Relaxed structures from a DFT study of an O vacancy near the interface of amorphous HfO2 on amorphous Al2O3

They can include metastable forms and reference structures, such as a clean host or a free molecule. Learned potentials proposed many of the starting structures, and made any amorphous part.

A periodic cell (Al52Hf40O157), relaxed in HSE06:
249
Lattice="11 0 0 0 11 0 0 0 23.3476" pbc="T T T"
O 0.805 4.519 0.127
Hf 0.045 6.579 0.148
Hf 4.776 2.323 0.513
O 3.751 5.462 0.508
O 7.241 7.275 0.538
Hf 1.503 9.749 0.455
O 9.796 2.977 0.568
Hf 4.905 9.692 0.597
Hf 8.25 1.802 0.783
O 1.826 7.682 1.087
Hf 8.238 8.897 1.117
O 4.548 7.71 1.186
O 10.13 8.152 1.226
O 7.49 4.983 1.55
O 8.663 10.965 1.476
O 1.229 2.02 1.758
Hf 5.411 5.814 1.837
O 6.43 9.754 1.817
O 3.361 9.953 1.843
O 5.128 3.799 1.96
O 10.201 5.605 1.996
O 4.419 1.292 2.109
Hf 0.142 3.798 2.159
O 0.98 9.943 2.447
O 7.103 1.756 2.585
Hf 2.468 0.746 2.799
Hf 3.029 8.086 2.872
O 1.681 4.513 3.051
Hf 10.811 8.348 3.181
O 8.559 9.063 3.199
Hf 8.502 5.285 3.256
O 4.002 6.386 3.315
O 6.713 6.52 3.427
Hf 7.498 10.913 3.356
O 9.61 3.507 3.539
Hf 5.333 2.674 3.692
O 1.408 7.262 3.699
O 3.55 1.862 4.22
O 9.521 6.968 4.186
O 7.157 4.019 4.318
O 9.03 0.624 4.486
O 1.329 0.923 4.47
O 3.453 9.155 4.467
O 4.543 4.305 4.595
Hf 2.621 5.279 4.59
Hf 7.522 7.962 4.715
O 6.493 9.832 4.767
O 10.84 9.176 4.998
Hf 8.44 2.57 5.059
O 6.498 1.644 5.173
Hf 10.834 0.142 5.481
O 1.963 3.603 5.59
Hf 5.723 5.623 5.634
O 5.739 7.655 5.729
O 7.742 6.134 5.802
O 1.296 6.102 6.048
Hf 4.693 9.386 5.951
O 4.224 0.346 6.15
Hf 2.664 1.699 6.128
Hf 10.486 7.211 6.129
O 10.329 2.128 6.195
O 10.034 5.111 6.16
O 8.634 8.618 6.227
O 3.796 6.054 6.368
O 1.444 0.056 6.848
O 8.117 3.198 6.928
O 4.383 2.87 7.04
Hf 0.64 4.156 7
Hf 5.709 1.299 7.196
O 0.912 8.231 7.334
O 9.929 10.654 7.394
O 7.769 0.842 7.524
O 6.249 5.049 7.509
Hf 8.41 5.133 7.505
Hf 7.954 9.858 7.571
Hf 2.534 6.986 7.674
O 3.684 8.75 7.724
O 5.914 10.146 7.658
O 1.612 2.465 7.848
O 9.575 6.939 7.895
Hf 9.463 1.822 8.088
O 10.08 3.828 8.437
O 1.515 5.344 8.397
Hf 0.656 9.969 8.369
O 3.897 0.826 8.718
Hf 4.923 4.042 8.672
O 6.049 2.369 8.955
O 4.133 5.91 9.29
O 0.01 0.823 9.376
O 8.391 9.252 9.368
Hf 4.283 9.93 9.373
Hf 2.221 1.678 9.628
O 8.372 5.483 9.555
O 3.203 3.528 9.688
O 2.141 10.347 9.737
O 2.261 7.325 9.911
Hf 9.438 7.344 9.885
O 0.006 8.687 9.921
O 8.901 2.178 10.002
O 5.782 8.452 9.976
Hf 2.2 5.231 10.28
O 5.829 10.929 10.43
Hf 9.592 4.059 10.523
O 0.807 3.789 10.566
O 5.609 3.977 10.803
Hf 5.578 1.875 10.881
Hf 4.533 7.152 10.861
O 10.526 6.044 11.015
Hf 7.233 9.597 11.059
O 3.647 8.968 11.216
Hf 10.185 0.855 11.301
O 3.695 1.525 11.276
Hf 1.53 8.898 11.353
O 8.37 7.872 11.499
O 1.274 1.442 11.593
O 8.234 0.263 11.753
O 8.237 4.415 12.041
Al 6.513 4.751 12.049
O 3.211 5.948 11.992
O 6.139 6.49 12.01
O 10.17 2.71 12.121
O 10.978 10.108 12.093
Al 0.872 3.174 12.232
Al 2.721 1.194 12.74
O 6.447 2.038 12.697
Al 10.746 6.26 12.773
O 1.114 7.438 12.819
Al 7.479 7.311 12.968
O 6.817 9.072 12.989
O 0.647 4.769 13.105
O 2.116 10.429 13.203
Al 8.095 1.292 13.321
O 2.221 2.885 13.378
O 9.06 6.309 13.555
Al 2.732 6.58 13.615
O 4.225 0.614 13.655
O 9.811 0.71 13.654
O 6.571 4.57 13.836
Al 8.359 4.503 13.948
Al 0.32 10.637 13.859
O 3.533 8.167 13.984
Al 5.609 1.506 14.191
O 8.604 2.768 14.283
Al 3.561 9.986 14.253
O 7.002 0.432 14.52
O 4.363 5.84 14.469
Al 1.504 4.053 14.679
O 6.742 7.275 14.723
Al 6.817 9.666 14.66
O 0.842 1.152 14.888
Al 10.195 2.07 14.896
Al 4.883 7.5 15.008
Al 5.375 4.581 15.106
O 1.948 5.799 15.06
O 10.8 9.586 15.185
O 10.809 3.758 15.312
O 5.161 9.466 15.291
O 5.204 2.777 15.365
O 8.216 9.128 15.601
O 8.408 5.15 15.781
O 3.041 10.759 15.769
Al 8.197 7.247 15.868
Al 2.175 1.299 16.03
O 2.382 3.152 15.986
O 9.973 7.017 16.174
O 9.603 1.146 16.294
Al 9.312 10.353 16.339
Al 10.221 5.121 16.411
Al 0.038 8.397 16.467
O 4.315 7.316 16.672
Al 2.248 6.192 16.796
O 5.848 4.831 16.854
Al 4.33 10.267 16.983
Al 5.482 2.371 17.13
O 1.598 7.853 17.121
O 5.259 0.705 17.294
O 7.23 2.773 17.33
Al 7.63 4.563 17.297
O 0.719 5.394 17.309
O 7.344 7.151 17.459
Al 8.486 1.576 17.552
O 10.362 9.651 17.608
O 8.002 10.895 17.623
O 2.485 1.503 17.735
Al 2.54 3.344 17.77
Al 5.615 7.609 17.792
O 9.582 4.267 17.899
O 3.194 5.144 17.886
O 5.514 9.322 18.032
O 2.931 10.018 18.182
O 4.401 3.14 18.398
Al 4.914 4.958 18.427
Al 2.082 8.601 18.649
Al 6.878 10.183 18.735
O 1.193 3.461 18.958
Al 0.15 4.934 18.981
O 7.599 5.037 19.022
O 9.118 1.982 19.113
Al 2.705 0.464 19.219
O 5.365 6.558 19.154
Al 7.956 6.881 19.229
Al 10.714 10.316 19.222
O 9.688 6.735 19.296
O 0.883 0.565 19.576
Al 8.824 3.771 19.563
O 7.571 8.773 19.566
O 0.644 8.886 19.652
O 1.111 6.184 19.858
O 3.068 7.878 19.877
O 6.715 0.358 20.137
Al 1.039 2.241 20.236
O 5.351 4.42 20.246
O 2.798 1.928 20.285
Al 10.905 7.408 20.299
O 9.429 10.701 20.332
Al 3.974 3.207 20.366
Al 8.291 1.226 20.526
O 10.286 4.125 20.528
O 3.909 10.59 20.454
Al 2.66 6.285 20.707
O 7.831 2.987 20.83
Al 5.714 6.045 20.971
O 7.296 6.873 21.008
O 2.969 4.524 21.082
Al 4.006 8.845 21.061
Al 5.268 0.423 21.23
Al 7.242 8.607 21.292
O 5.091 2.256 21.38
Al 6.406 3.471 21.63
O 4.312 6.934 21.652
O 5.652 9.237 21.778
O 0.568 2.366 21.962
O 10.662 7.715 21.97
Al 9.557 10.519 22.07
O 8.608 0.991 22.285
Al 10.428 3.812 22.375
O 6.357 5.064 22.422
O 1.932 6.386 22.355
O 8.34 9.316 22.461
O 9.44 5.366 22.745
O 3.158 8.995 22.662
O 0.074 10.526 22.813
Al 2.536 4.6 22.868
O 5.183 0.43 23.013
O 2.967 2.883 23.214
Al 1.607 1.642 23.327
O 6.69 2.683 23.269
Al 7.797 5.698 23.278
Al 3.301 7.138 23.291

A periodic cell (Al52Hf40O157, charge -1, net moment 1 μB), relaxed in HSE06:
249
Lattice="11 0 0 0 11 0 0 0 23.3476" pbc="T T T"
Al 3.313 7.192 0.011
O 0.761 4.544 0.135
Hf 0.03 6.605 0.189
Hf 4.692 2.271 0.404
O 9.713 3.044 0.533
O 3.751 5.482 0.52
Hf 1.401 9.571 0.464
O 7.191 7.283 0.561
Hf 8.193 1.832 0.819
O 1.749 7.588 1.137
Hf 8.075 8.959 1.098
Hf 4.451 10.003 1.068
O 10.086 8.256 1.182
O 4.414 7.857 1.338
O 8.638 10.998 1.501
O 7.428 4.984 1.593
O 1.056 1.92 1.698
O 6.35 9.846 1.818
O 5.038 3.749 1.929
Hf 5.271 5.806 1.916
O 4.358 1.17 1.977
O 10.152 5.622 2.014
Hf 0.087 3.777 2.139
O 1.079 9.789 2.507
O 7.049 1.761 2.618
Hf 2.417 0.692 2.828
Hf 2.848 8.145 3.021
O 3.695 10.034 2.998
O 1.635 4.419 3.061
Hf 10.666 8.302 3.167
O 8.447 9.032 3.183
Hf 8.432 5.264 3.298
O 3.842 6.356 3.3
Hf 7.379 10.889 3.373
O 9.542 3.481 3.521
O 6.593 6.471 3.506
Hf 5.3 2.679 3.667
O 1.175 7.156 3.689
O 3.518 1.874 4.169
O 9.412 6.959 4.198
O 7.095 3.972 4.336
O 8.969 0.571 4.49
O 1.277 0.898 4.489
O 4.518 4.318 4.544
Hf 2.566 5.269 4.573
Hf 7.456 7.935 4.741
O 6.379 9.762 4.759
Hf 8.393 2.514 5.046
O 3.152 8.427 5.026
O 10.763 9.158 4.988
O 6.448 1.58 5.161
Hf 10.77 0.113 5.492
O 1.916 3.584 5.583
Hf 5.702 5.58 5.652
O 7.73 6.07 5.783
O 5.739 7.604 5.859
Hf 4.591 9.295 5.964
O 4.142 0.278 6.102
Hf 2.615 1.681 6.095
O 1.305 6.098 6.061
Hf 10.495 7.212 6.11
O 10.276 2.085 6.182
O 10.049 5.111 6.15
O 8.575 8.608 6.237
O 3.803 5.855 6.488
O 1.397 0.047 6.854
O 8.111 3.184 6.909
O 4.34 2.832 6.982
Hf 0.643 4.168 7.018
Hf 5.638 1.245 7.174
O 0.884 8.231 7.339
O 9.883 10.639 7.412
O 7.713 0.831 7.516
O 6.272 5.013 7.529
Hf 8.415 5.119 7.492
Hf 2.545 6.991 7.625
Hf 7.897 9.844 7.577
O 5.859 10.127 7.672
O 1.594 2.459 7.838
O 3.691 8.718 7.825
O 9.57 6.937 7.879
Hf 9.414 1.814 8.075
O 10.068 3.817 8.426
O 1.503 5.373 8.406
Hf 0.628 9.961 8.372
Hf 4.863 4.046 8.603
O 3.863 0.812 8.687
O 5.981 2.374 8.914
O 4.119 5.905 9.317
O 10.989 0.83 9.375
O 8.369 9.246 9.369
Hf 4.274 9.94 9.402
O 8.374 5.486 9.547
Hf 2.204 1.671 9.612
O 3.18 3.523 9.685
O 2.115 10.35 9.747
O 2.244 7.332 9.942
Hf 9.421 7.344 9.874
O 10.983 8.692 9.932
O 8.869 2.189 9.996
O 5.777 8.468 10.012
Hf 2.196 5.25 10.283
O 5.844 10.956 10.42
Hf 9.583 4.065 10.515
O 0.787 3.816 10.565
O 5.609 3.992 10.785
Hf 5.571 1.907 10.86
Hf 4.519 7.157 10.869
O 10.511 6.058 11.018
Hf 7.23 9.61 11.065
O 3.634 8.979 11.235
Hf 10.183 0.86 11.296
O 3.695 1.512 11.258
Hf 1.521 8.9 11.35
O 8.361 7.879 11.499
O 1.27 1.461 11.585
O 8.24 0.274 11.761
O 8.235 4.433 12.039
Al 6.508 4.762 12.039
O 3.204 5.959 12.014
O 6.131 6.503 12.016
O 10.16 2.715 12.113
O 10.975 10.126 12.104
Al 0.862 3.189 12.225
Al 2.721 1.214 12.732
O 6.446 2.063 12.686
Al 10.739 6.274 12.771
O 1.106 7.451 12.833
Al 7.472 7.327 12.971
O 6.821 9.091 12.998
O 0.631 4.778 13.109
O 2.114 10.459 13.21
Al 8.098 1.323 13.316
O 2.219 2.907 13.366
O 9.057 6.329 13.557
Al 2.73 6.607 13.631
O 4.221 0.649 13.662
O 9.808 0.732 13.67
O 6.566 4.6 13.832
Al 8.354 4.534 13.948
Al 0.321 10.664 13.867
O 3.525 8.196 14.002
Al 5.61 1.542 14.189
O 8.608 2.799 14.281
Al 3.557 10.017 14.26
O 7.005 0.466 14.514
O 4.361 5.877 14.492
Al 1.502 4.07 14.678
O 6.744 7.3 14.734
Al 6.823 9.702 14.663
O 0.846 1.184 14.888
Al 10.197 2.1 14.901
Al 4.885 7.539 15.024
Al 5.383 4.621 15.115
O 1.937 5.819 15.068
O 10.806 9.622 15.205
O 10.81 3.787 15.326
O 5.167 9.499 15.288
O 5.215 2.82 15.361
O 8.216 9.165 15.612
O 8.402 5.186 15.78
O 3.038 10.777 15.778
Al 8.197 7.281 15.876
Al 2.178 1.321 16.036
O 2.379 3.175 15.988
O 9.97 7.057 16.187
O 9.619 1.193 16.308
Al 9.316 10.396 16.348
Al 10.212 5.148 16.417
Al 0.041 8.435 16.493
O 4.338 7.374 16.691
Al 2.218 6.215 16.808
O 5.851 4.868 16.866
Al 4.352 10.289 16.986
Al 5.489 2.407 17.129
O 1.609 7.89 17.137
O 5.26 0.742 17.242
Al 7.635 4.614 17.318
O 0.688 5.458 17.334
O 7.234 2.817 17.353
O 7.365 7.162 17.479
Al 8.503 1.63 17.568
O 10.354 9.687 17.626
O 8.016 10.951 17.613
O 2.473 1.529 17.741
Al 2.528 3.365 17.781
Al 5.634 7.635 17.819
O 9.551 4.305 17.893
O 3.182 5.165 17.869
O 5.567 9.357 18.042
O 2.969 10.048 18.188
O 4.398 3.165 18.391
Al 4.896 4.979 18.433
Al 2.128 8.633 18.667
Al 6.936 10.207 18.744
O 1.154 3.522 18.944
Al 0.132 5.029 19.02
O 9.141 2.017 19.133
O 7.614 5.09 19.051
Al 2.709 0.494 19.24
O 5.331 6.573 19.161
Al 8.03 6.924 19.242
Al 10.718 10.353 19.239
O 9.767 6.749 19.369
O 7.753 8.829 19.512
O 0.885 0.604 19.564
Al 8.818 3.806 19.574
O 0.676 8.937 19.643
O 1.157 6.226 19.905
O 3.083 7.917 19.924
O 6.754 0.413 20.105
Al 1.016 2.288 20.205
O 5.359 4.429 20.248
O 2.769 1.994 20.264
Al 3.988 3.215 20.389
Al 10.985 7.478 20.363
O 9.507 10.767 20.421
O 10.26 4.217 20.532
O 3.818 10.647 20.499
Al 8.313 1.254 20.557
Al 2.706 6.321 20.766
O 7.851 3.013 20.856
Al 5.741 6.083 20.97
O 7.296 6.959 20.966
O 3.001 4.545 21.119
Al 4.02 8.891 21.114
Al 7.312 8.695 21.223
Al 5.309 0.28 21.254
O 5.085 2.236 21.408
O 5.716 9.367 21.448
Al 6.404 3.475 21.636
O 4.349 6.98 21.704
O 0.489 2.417 21.911
O 10.85 7.916 22.042
Al 9.632 10.616 22.174
O 8.57 1.018 22.329
Al 10.379 3.872 22.36
O 6.406 5.084 22.383
O 1.951 6.391 22.394
O 8.404 9.353 22.454
O 9.419 5.468 22.744
O 3.152 9.017 22.725
Al 2.507 4.593 22.89
O 0.185 10.94 22.93
O 5.109 0.356 23.026
O 2.835 2.819 23.212
Al 1.355 1.542 23.3
O 6.638 2.693 23.286
Al 7.765 5.712 23.34

A periodic cell (Al52Hf40O157, charge -1, net moment 1 μB), relaxed in HSE06:
249
Lattice="11 0 0 0 11 0 0 0 23.3476" pbc="T T T"
Al 7.759 5.664 0.022
O 0.769 4.488 0.145
Al 3.373 7.142 0.096
Hf 0.045 6.562 0.204
Hf 4.681 2.095 0.386
O 9.713 3.02 0.537
O 7.391 7.299 0.478
Hf 1.416 9.536 0.501
O 3.771 5.416 0.653
Hf 8.185 1.818 0.806
Hf 4.546 9.93 1.008
Hf 8.153 8.959 1.059
O 1.786 7.595 1.169
O 10.177 8.282 1.175
O 4.373 7.897 1.436
O 8.685 0.02 1.505
O 7.349 4.937 1.619
O 1.051 1.847 1.706
O 6.409 9.819 1.781
O 4.317 0.833 1.908
O 4.999 3.449 1.92
O 10.126 5.577 2.013
Hf 0.077 3.701 2.127
Hf 5.133 5.451 2.224
O 6.993 1.714 2.599
O 1.072 9.762 2.557
Hf 2.444 0.519 2.864
O 1.645 4.43 2.962
Hf 2.806 8.177 3.055
Hf 10.633 8.272 3.187
O 8.485 9.011 3.16
Hf 8.438 5.24 3.287
O 3.754 6.443 3.373
Hf 7.432 10.875 3.355
O 9.547 3.455 3.527
O 6.588 6.417 3.531
O 1.161 7.108 3.652
O 3.647 9.911 3.682
Hf 5.355 2.592 3.767
O 3.529 1.872 4.083
O 4.64 4.46 4.19
O 9.389 6.934 4.192
O 7.123 3.952 4.381
O 8.988 0.565 4.49
O 1.262 0.899 4.481
Hf 2.425 5.33 4.499
O 6.358 9.752 4.649
Hf 7.427 7.949 4.712
O 10.769 9.139 4.989
Hf 8.44 2.503 5.096
O 6.506 1.53 5.189
O 3.009 8.049 5.404
Hf 10.771 0.1 5.518
O 1.855 3.625 5.519
Hf 5.734 5.617 5.598
O 7.718 6.139 5.823
O 5.648 7.621 5.754
Hf 4.494 9.376 5.767
Hf 2.571 1.716 6.037
O 1.218 6.109 5.979
O 4.082 0.322 6.09
O 10.261 2.068 6.194
O 10.009 5.137 6.201
Hf 10.394 7.243 6.156
O 8.539 8.662 6.191
O 3.843 5.593 6.55
O 4.337 2.848 6.71
O 1.382 0.07 6.859
O 8.12 3.191 6.939
Hf 0.656 4.239 7.042
Hf 5.597 1.257 7.212
Hf 2.595 7.152 7.295
O 0.811 8.245 7.347
O 9.867 10.649 7.421
O 6.279 5.046 7.492
Hf 8.384 5.133 7.541
O 5.837 10.118 7.49
O 7.674 0.857 7.64
Hf 7.864 9.87 7.585
O 1.631 2.518 7.8
O 3.656 8.822 7.801
O 9.476 6.999 7.907
Hf 9.405 1.839 8.116
Hf 4.641 4.196 8.291
O 1.581 5.511 8.316
O 10.091 3.847 8.444
Hf 0.622 9.984 8.401
O 3.879 0.872 8.644
O 5.835 2.585 8.79
O 4.125 5.989 9.316
O 10.983 0.877 9.368
O 8.334 9.278 9.374
Hf 4.266 9.985 9.393
Hf 2.217 1.721 9.602
O 3.207 3.57 9.63
O 8.375 5.513 9.576
O 2.123 10.415 9.744
Hf 9.408 7.405 9.911
O 10.973 8.745 9.95
O 8.852 2.248 10.016
O 5.749 8.532 9.993
O 2.232 7.412 10.113
Hf 2.219 5.358 10.222
O 5.896 0.066 10.276
Hf 9.593 4.119 10.544
O 0.822 3.902 10.555
Hf 5.531 2.066 10.762
O 5.575 4.051 10.911
Hf 4.505 7.211 10.892
O 10.489 6.115 11.051
Hf 7.192 9.689 11.057
O 3.693 1.537 11.229
Hf 10.192 0.9 11.309
O 3.667 9.08 11.256
Hf 1.551 8.943 11.392
O 8.35 7.96 11.514
O 1.283 1.513 11.563
O 8.262 0.296 11.756
O 3.217 5.963 12.025
O 6.133 6.572 12.042
O 10.191 2.763 12.109
O 8.25 4.495 12.071
Al 6.514 4.833 12.084
O 10.974 10.172 12.108
Al 0.892 3.255 12.208
O 6.439 2.043 12.63
Al 2.726 1.243 12.713
Al 10.742 6.323 12.802
O 1.11 7.493 12.882
Al 7.467 7.399 12.979
O 6.787 9.152 12.996
O 0.622 4.815 13.131
O 2.113 10.477 13.201
Al 8.082 1.347 13.3
O 2.224 2.935 13.364
O 9.051 6.4 13.591
Al 2.729 6.614 13.633
O 4.205 0.67 13.657
O 9.806 0.763 13.663
O 6.576 4.624 13.865
Al 0.32 10.689 13.864
Al 8.361 4.563 13.961
O 3.537 8.21 13.997
Al 5.606 1.567 14.137
O 8.607 2.822 14.272
Al 3.558 10.035 14.253
O 6.997 0.499 14.518
O 4.361 5.885 14.504
Al 1.502 4.081 14.681
O 6.74 7.338 14.737
Al 6.819 9.735 14.671
O 0.85 1.198 14.88
Al 10.195 2.12 14.89
Al 4.887 7.548 15.024
Al 5.372 4.62 15.121
O 1.943 5.824 15.083
O 10.818 9.635 15.202
O 10.814 3.797 15.337
O 5.166 9.518 15.304
O 5.211 2.814 15.354
O 8.228 9.178 15.595
O 8.415 5.198 15.787
O 3.038 10.776 15.781
Al 8.215 7.284 15.852
Al 2.181 1.321 16.029
O 2.38 3.176 15.992
O 9.988 7.063 16.195
O 9.629 1.199 16.297
Al 9.339 10.399 16.329
Al 10.223 5.154 16.43
Al 0.063 8.438 16.485
O 4.339 7.375 16.695
Al 2.228 6.208 16.816
O 5.848 4.866 16.87
Al 4.365 10.27 16.98
Al 5.488 2.388 17.119
O 1.619 7.88 17.154
O 5.255 0.728 17.283
O 7.233 2.811 17.341
Al 7.633 4.61 17.308
O 0.697 5.454 17.357
Al 8.506 1.627 17.55
O 7.38 7.151 17.471
O 10.369 9.684 17.616
O 8.032 10.944 17.596
O 2.468 1.518 17.74
Al 2.529 3.357 17.781
Al 5.646 7.61 17.816
O 9.554 4.298 17.896
O 3.185 5.155 17.882
O 5.589 9.333 18.043
O 2.984 10.019 18.191
O 4.397 3.149 18.391
Al 4.897 4.961 18.438
Al 2.146 8.606 18.686
Al 6.97 10.175 18.721
O 1.162 3.508 18.958
Al 0.13 5.013 19.034
O 7.608 5.075 19.044
O 9.144 2.011 19.118
Al 2.717 0.472 19.226
O 5.329 6.556 19.168
Al 8.053 6.905 19.224
Al 10.731 10.329 19.226
O 9.791 6.707 19.367
O 7.811 8.817 19.501
O 0.898 0.574 19.561
Al 8.807 3.791 19.566
O 0.677 8.907 19.649
O 1.166 6.174 19.968
O 3.073 7.877 19.968
O 6.778 0.381 20.085
Al 1.019 2.257 20.197
O 2.77 1.964 20.268
O 5.347 4.403 20.256
Al 3.983 3.187 20.394
Al 10.999 7.443 20.368
O 9.53 10.777 20.404
Al 8.322 1.244 20.536
O 10.246 4.188 20.536
O 3.815 10.605 20.499
O 7.827 2.985 20.835
Al 2.715 6.279 20.829
O 7.315 6.94 20.935
Al 5.766 6.058 20.971
Al 4.03 8.85 21.129
Al 5.331 0.227 21.186
O 3.015 4.5 21.186
Al 7.354 8.668 21.208
O 5.071 2.184 21.409
O 5.738 9.308 21.402
Al 6.388 3.44 21.635
O 4.368 6.934 21.755
O 0.478 2.385 21.905
O 10.879 7.849 22.053
Al 9.666 10.638 22.147
O 8.604 1.032 22.317
Al 10.377 3.851 22.351
O 6.446 5.049 22.359
O 8.446 9.379 22.418
O 2 6.343 22.481
O 9.431 5.422 22.769
O 3.189 9.001 22.765
O 0.227 10.899 22.924
O 5.164 0.237 22.956
Al 2.535 4.54 22.955
O 2.843 2.743 23.243
Al 1.321 1.536 23.3
O 6.602 2.628 23.276

A periodic cell (Al52Hf40O157, charge -2), relaxed in HSE06:
249
Lattice="11 0 0 0 11 0 0 0 23.3476" pbc="T T T"
Al 1.383 1.498 0.007
Al 7.761 5.665 0.018
Al 3.372 7.139 0.078
O 0.769 4.507 0.155
Hf 0.034 6.576 0.204
Hf 4.671 2.064 0.412
O 7.39 7.309 0.442
O 9.695 3.035 0.549
Hf 1.467 9.596 0.487
O 3.762 5.421 0.647
Hf 8.179 1.824 0.808
Hf 4.576 9.887 0.948
O 1.794 7.619 1.143
Hf 8.156 8.955 1.069
O 10.152 8.258 1.185
O 4.427 7.852 1.392
O 8.659 0.02 1.497
O 7.334 4.96 1.62
O 1.03 1.911 1.732
O 6.407 9.788 1.809
O 4.374 0.766 1.924
O 4.989 3.451 1.925
O 10.107 5.598 2.007
Hf 0.098 3.713 2.138
Hf 5.125 5.478 2.213
O 1.038 9.785 2.538
O 7.01 1.738 2.614
Hf 2.486 0.45 2.815
O 1.637 4.502 2.976
Hf 2.819 8.229 2.969
Hf 10.653 8.293 3.186
O 8.492 9.031 3.175
Hf 8.447 5.261 3.279
O 3.774 6.495 3.367
Hf 7.414 10.882 3.36
O 9.549 3.477 3.533
O 6.6 6.439 3.536
O 1.194 7.148 3.651
Hf 5.358 2.623 3.777
O 3.564 9.889 3.872
O 3.554 1.861 4.067
O 4.641 4.497 4.183
O 9.4 6.949 4.199
O 7.125 3.974 4.394
O 8.988 0.576 4.487
O 1.276 0.892 4.455
Hf 2.431 5.411 4.501
Hf 7.431 7.968 4.718
O 6.355 9.765 4.672
O 10.776 9.146 5.002
Hf 8.445 2.516 5.082
O 6.512 1.537 5.19
Hf 10.786 0.112 5.492
O 1.876 3.654 5.502
O 3.022 7.954 5.513
Hf 5.743 5.636 5.594
O 7.722 6.159 5.838
O 5.655 7.634 5.768
Hf 4.452 9.359 5.791
Hf 2.575 1.721 5.981
O 1.202 6.111 6.004
O 4.077 0.327 6.141
O 10.28 2.085 6.188
O 10 5.133 6.195
Hf 10.395 7.246 6.157
O 8.545 8.669 6.204
O 3.857 5.569 6.583
O 4.35 2.848 6.671
O 1.385 0.076 6.848
O 8.129 3.189 6.935
Hf 0.657 4.229 7.014
Hf 5.601 1.267 7.205
Hf 2.595 7.146 7.347
O 0.805 8.245 7.368
O 9.87 10.668 7.42
O 6.281 5.044 7.49
Hf 8.384 5.132 7.537
O 5.834 10.127 7.528
O 7.675 0.864 7.644
Hf 7.861 9.88 7.585
O 1.657 2.519 7.785
O 3.642 8.835 7.849
O 9.48 6.992 7.912
Hf 9.41 1.842 8.102
Hf 4.612 4.211 8.235
O 1.579 5.473 8.324
O 10.096 3.846 8.445
Hf 0.629 9.995 8.384
O 3.905 0.9 8.698
O 5.834 2.614 8.772
O 4.117 6 9.306
O 10.997 0.892 9.365
O 8.333 9.277 9.372
Hf 4.274 10.002 9.409
Hf 2.211 1.731 9.6
O 3.231 3.569 9.635
O 8.375 5.51 9.579
O 2.12 10.423 9.749
Hf 9.414 7.407 9.907
O 10.967 8.755 9.947
O 8.861 2.242 10.012
O 5.753 8.537 10.012
O 2.211 7.398 10.109
Hf 2.22 5.344 10.223
O 5.901 0.076 10.313
Hf 9.593 4.115 10.534
O 0.832 3.881 10.556
Hf 5.488 2.087 10.728
O 5.559 4.057 10.944
Hf 4.505 7.207 10.888
O 10.496 6.109 11.045
Hf 7.199 9.693 11.058
O 3.669 1.541 11.247
Hf 10.195 0.901 11.299
O 3.657 9.068 11.256
Hf 1.543 8.94 11.377
O 8.358 7.957 11.516
O 1.268 1.506 11.579
O 8.273 0.292 11.756
O 3.218 5.966 12.026
O 6.135 6.575 12.044
O 10.181 2.763 12.11
O 8.254 4.498 12.072
Al 6.519 4.836 12.091
O 10.967 10.166 12.109
Al 0.884 3.248 12.213
O 6.431 2.036 12.609
Al 2.712 1.237 12.723
Al 10.742 6.32 12.796
O 1.108 7.491 12.883
Al 7.47 7.401 12.977
O 6.794 9.152 12.999
O 0.619 4.812 13.13
O 2.106 10.471 13.205
Al 8.076 1.351 13.285
O 2.216 2.933 13.372
O 9.055 6.399 13.593
Al 2.724 6.614 13.631
O 4.194 0.668 13.667
O 9.8 0.761 13.667
O 6.584 4.629 13.869
Al 0.312 10.684 13.86
Al 8.367 4.562 13.959
O 3.533 8.207 14
Al 5.601 1.57 14.117
O 8.602 2.82 14.269
Al 3.551 10.03 14.252
O 6.992 0.504 14.51
O 4.36 5.885 14.503
Al 1.499 4.075 14.684
O 6.741 7.332 14.735
Al 6.818 9.742 14.669
O 0.845 1.192 14.881
Al 10.188 2.113 14.888
Al 4.889 7.548 15.021
Al 5.373 4.621 15.117
O 1.942 5.818 15.082
O 10.814 9.632 15.202
O 5.207 2.817 15.337
O 10.808 3.791 15.334
O 5.166 9.515 15.299
O 8.227 9.177 15.591
O 8.417 5.194 15.787
Al 8.214 7.281 15.85
O 3.024 10.758 15.782
Al 2.177 1.31 16.03
O 2.374 3.167 15.996
O 9.986 7.06 16.198
O 9.625 1.196 16.298
Al 9.338 10.397 16.329
Al 10.218 5.146 16.432
Al 0.059 8.436 16.486
O 4.342 7.381 16.692
Al 2.219 6.197 16.817
O 5.849 4.864 16.865
Al 4.36 10.261 16.977
Al 5.48 2.384 17.101
O 1.613 7.87 17.149
O 5.242 0.726 17.253
O 7.226 2.8 17.326
Al 7.632 4.594 17.303
O 0.693 5.438 17.355
Al 8.498 1.619 17.55
O 7.381 7.155 17.466
O 10.371 9.686 17.618
O 8.027 10.934 17.591
O 2.462 1.506 17.739
Al 2.529 3.343 17.787
Al 5.647 7.61 17.813
O 9.552 4.28 17.892
O 3.183 5.151 17.879
O 5.592 9.333 18.044
O 2.978 10.011 18.189
O 4.396 3.143 18.375
Al 4.896 4.954 18.435
Al 2.137 8.6 18.682
Al 6.981 10.159 18.729
O 1.163 3.493 18.966
Al 0.13 4.993 19.035
O 7.606 5.065 19.034
O 9.132 2.005 19.115
Al 2.715 0.467 19.229
O 5.334 6.551 19.157
Al 8.052 6.894 19.218
Al 10.729 10.326 19.237
O 9.789 6.682 19.347
O 7.822 8.804 19.505
O 0.899 0.57 19.576
Al 8.805 3.784 19.571
O 0.669 8.894 19.644
O 1.165 6.167 19.952
O 3.073 7.868 19.951
O 6.777 0.378 20.072
Al 1.026 2.254 20.23
O 5.337 4.401 20.246
O 2.777 1.959 20.261
Al 3.98 3.186 20.405
Al 10.987 7.425 20.356
O 9.518 10.776 20.402
Al 8.314 1.244 20.536
O 10.251 4.162 20.541
O 3.826 10.601 20.485
O 7.809 2.982 20.826
Al 2.712 6.273 20.821
O 7.317 6.924 20.922
Al 5.766 6.047 20.964
Al 4.039 8.841 21.104
Al 5.337 0.232 21.178
O 3.004 4.496 21.18
Al 7.358 8.649 21.218
O 5.073 2.179 21.399
O 5.741 9.293 21.383
Al 6.382 3.429 21.651
O 4.366 6.92 21.732
O 0.509 2.38 21.942
O 10.83 7.819 22.03
Al 9.647 10.639 22.153
O 8.594 1.043 22.311
Al 10.39 3.84 22.374
O 6.446 5.045 22.352
O 8.426 9.386 22.422
O 1.995 6.351 22.465
O 3.213 8.994 22.735
O 9.428 5.412 22.763
O 5.229 0.243 22.941
O 0.184 10.877 22.93
Al 2.533 4.545 22.959
O 6.587 2.631 23.288
O 2.87 2.78 23.262
